Relaxed structures: P213 CoSi(111) on P-3m1 Ti2O(0001)

1 cell of CoSi(111) on 4 of Ti2O(0001), with [1-10] along [11-20]; the film is strained by −4.7% and −4.7% in the plane and +4.2% along its normal. The learned potential PET-MAD placed the film on the substrate, for up to three pairs of terminations. DFT then relaxed up to 6 Å on each side of the interface, with the rest of the substrate held and the rest of the film rigid, and the same atoms of each slab alone.

The interface (20 Co, 12 O, 20 Si and 24 Ti atoms), relaxed in r2SCAN+rVV10:
76
Lattice="5.8963 0 0 -2.9481 5.1063 0 0 0 40.32" pbc="T T F"
O -0.001 0.003 6.682
O 2.947 0.003 6.682
O -1.475 2.556 6.682
O 1.473 2.556 6.682
Ti -0.001 1.705 7.568
Ti 2.947 1.705 7.568
Ti -1.475 4.258 7.568
Ti 1.473 4.258 7.568
Ti 1.474 0.85 9.917
Ti 4.423 0.85 9.917
Ti 0 3.403 9.917
Ti 2.949 3.403 9.917
O 0 0 11.179
O 2.948 0 11.179
O -1.474 2.553 11.179
O 1.474 2.553 11.179
Ti 0 1.702 12.476
Ti 2.948 1.702 12.476
Ti -1.474 4.255 12.476
Ti 1.474 4.255 12.476
Ti 1.47 0.853 14.697
Ti 4.422 0.853 14.698
Ti -0.002 3.403 14.697
Ti 2.946 3.405 14.695
O 0.005 0.008 15.989
O 2.947 0 15.983
O 4.426 2.545 15.989
O 1.464 2.553 15.989
Ti 0.001 1.701 17.32
Ti 2.925 1.698 17.285
Ti -1.457 4.235 17.287
Ti 1.484 4.277 17.285
Ti 2.948 3.405 19.451
Ti 1.407 0.74 19.574
Ti 4.358 0.965 19.57
Ti 0.132 3.397 19.573
Co 2.126 2.212 21.421
Co -1.499 3.295 21.421
Co 2.325 4.72 21.421
Si 1.456 0.235 22.209
Si 3.895 1.182 22.206
Si 0.548 3.705 22.206
Co 0.001 1.708 22.968
Si 2.948 3.409 23.259
Co 2.341 1.328 24.035
Co -0.842 3.924 24.035
Co 1.45 4.977 24.035
Si 0.545 0.33 24.862
Si 4.431 1.926 24.861
Si 0.922 2.868 24.861
Co 2.948 3.41 25.621
Si 2.948 0.006 25.852
Co 5.035 0.523 26.671
Co 1.456 1.554 26.671
Co -0.595 3.046 26.67
Si 3.499 2.039 27.503
Si 1.485 3.618 27.503
Si -2.036 4.572 27.504
Co 2.948 0.006 28.239
Si 0 1.707 28.475
Co 2.093 2.224 29.3
Co -1.493 3.261 29.299
Co 2.35 4.743 29.301
Si 1.485 0.211 30.115
Si 3.859 1.172 30.115
Si 0.554 3.742 30.113
Co 0.001 1.709 30.795
Si 2.948 3.41 31.101
Co 2.321 1.305 31.9
Co -0.811 3.919 31.899
Co 1.439 5.006 31.898
Si 0.52 0.361 32.831
Si 4.469 1.931 32.826
Si 0.908 2.834 32.829
Co 2.949 3.41 33.282
Si 2.943 0.005 33.74

The strained slab of P213 CoSi(111) alone (20 Co and 20 Si atoms), relaxed in r2SCAN+rVV10:
40
Lattice="5.8963 0 0 -2.9481 5.1063 0 0 0 25.6" pbc="T T F"
Co 2.129 2.274 6.711
Co -1.552 3.272 6.711
Co 2.373 4.691 6.711
Si 1.492 0.268 7.216
Si 3.902 1.14 7.215
Si 0.504 3.723 7.215
Co 0 1.711 8.111
Si 2.948 3.413 8.414
Co 2.337 1.319 9.159
Co -0.829 3.93 9.157
Co 1.441 4.989 9.159
Si 0.543 0.332 9.966
Si 4.431 1.93 9.966
Si 0.922 2.87 9.967
Co 2.948 3.412 10.738
Si 2.948 0.008 10.96
Co 5.037 0.524 11.785
Co 1.457 1.559 11.785
Co -0.597 3.047 11.785
Si 3.499 2.041 12.615
Si 1.485 3.62 12.615
Si -2.036 4.574 12.615
Co 2.948 0.008 13.35
Si 0 1.71 13.586
Co 2.093 2.226 14.412
Co -1.493 3.263 14.411
Co 2.35 4.745 14.412
Si 1.485 0.214 15.227
Si 3.859 1.174 15.227
Si 0.554 3.744 15.225
Co 0.001 1.711 15.907
Si 2.948 3.412 16.212
Co 2.321 1.307 17.011
Co -0.811 3.921 17.01
Co 1.439 5.008 17.01
Si 0.52 0.363 17.942
Si 4.469 1.933 17.938
Si 0.908 2.836 17.941
Co 2.949 3.412 18.394
Si 2.943 0.007 18.851

The interface (20 Co, 12 O, 20 Si and 24 Ti atoms), relaxed in r2SCAN+rVV10:
76
Lattice="5.8963 0 0 -2.9481 5.1063 0 0 0 40.32" pbc="T T F"
O -0.001 0.003 6.746
O 2.947 0.003 6.746
O -1.475 2.556 6.746
O 1.473 2.556 6.746
Ti -0.001 1.705 7.632
Ti 2.947 1.705 7.632
Ti -1.475 4.258 7.632
Ti 1.473 4.258 7.632
Ti 1.474 0.85 9.981
Ti 4.423 0.85 9.981
Ti 0 3.403 9.981
Ti 2.949 3.403 9.981
O 0 0 11.243
O 2.948 0 11.243
O -1.474 2.553 11.243
O 1.474 2.553 11.243
Ti 0 1.702 12.54
Ti 2.948 1.702 12.54
Ti -1.474 4.255 12.54
Ti 1.474 4.255 12.54
Ti 4.418 0.85 14.76
Ti 1.47 0.851 14.76
Ti -0.005 3.403 14.76
Ti 2.944 3.403 14.761
O 1.475 2.541 16.052
O -1.472 2.56 16.052
O -0.003 5.104 16.058
O 2.934 5.104 16.052
Ti -0.005 1.698 17.346
Ti 2.98 1.713 17.375
Ti 1.465 4.213 17.374
Ti -1.508 4.277 17.374
Ti 4.53 0.73 19.582
Ti 1.507 1.006 19.58
Ti -0.162 3.354 19.575
Ti 2.942 3.399 19.626
Si -0.015 5.095 21.284
Co 3.561 2.092 21.718
Co 1.492 3.496 21.713
Co -2.153 4.589 21.712
Si 4.951 0.53 22.555
Si 1.452 1.465 22.554
Si -0.556 3.075 22.552
Co -0.017 5.094 23.499
Si 2.932 3.393 23.577
Co 0.567 0.361 24.405
Co 4.435 1.849 24.405
Co 0.842 2.862 24.403
Si 2.378 1.367 25.262
Si -0.934 3.927 25.262
Si 1.452 4.884 25.262
Co 2.93 3.393 25.975
Si -0.017 1.691 26.223
Co 1.471 0.135 27.072
Co 3.788 1.179 27.072
Co 0.585 3.757 27.07
Si 2.019 2.231 27.889
Si -1.503 3.184 27.889
Si 2.38 4.764 27.889
Co -0.017 1.691 28.6
Si -0.018 5.095 28.861
Co 3.529 2.06 29.675
Co 1.478 3.541 29.676
Co -2.112 4.576 29.677
Si 4.97 0.53 30.505
Si 1.445 1.484 30.506
Si -0.568 3.058 30.505
Co -0.017 5.094 31.172
Si 2.931 3.393 31.479
Co 0.605 0.381 32.265
Co 4.434 1.808 32.264
Co 0.807 2.883 32.265
Si 2.365 1.359 33.178
Si -0.919 3.921 33.182
Si 1.452 4.902 33.178
Co 2.931 3.393 33.656

The strained slab of P213 CoSi(111) alone (20 Co and 20 Si atoms), relaxed in r2SCAN+rVV10:
40
Lattice="5.8963 0 0 -2.9481 5.1063 0 0 0 25.6" pbc="T T F"
Si -0.029 5.095 6.434
Co 3.467 2.078 7.331
Co 1.515 3.57 7.33
Co -2.114 4.514 7.327
Si 4.941 0.564 7.886
Si 1.407 1.441 7.886
Si -0.533 3.05 7.886
Co -0.027 5.089 8.82
Si 2.922 3.389 9.092
Co 0.59 0.373 9.827
Co 4.426 1.808 9.829
Co 0.803 2.874 9.827
Si 2.371 1.362 10.676
Si -0.945 3.923 10.675
Si 1.443 4.876 10.675
Co 2.922 3.388 11.415
Si -0.025 1.685 11.643
Co 1.463 0.13 12.491
Co 3.779 1.174 12.491
Co 0.577 3.751 12.489
Si 2.011 2.225 13.308
Si -1.511 3.179 13.308
Si 2.371 4.759 13.308
Co -0.025 1.685 14.019
Si -0.026 5.09 14.28
Co 3.52 2.055 15.094
Co 1.47 3.535 15.095
Co -2.12 4.57 15.095
Si 4.962 0.524 15.924
Si 1.436 1.479 15.925
Si -0.576 3.053 15.924
Co -0.025 5.089 16.591
Si 2.923 3.388 16.898
Co 0.597 0.376 17.683
Co 4.426 1.803 17.682
Co 0.799 2.878 17.684
Si 2.357 1.354 18.597
Si -0.927 3.915 18.601
Si 1.444 4.897 18.597
Co 2.923 3.388 19.075
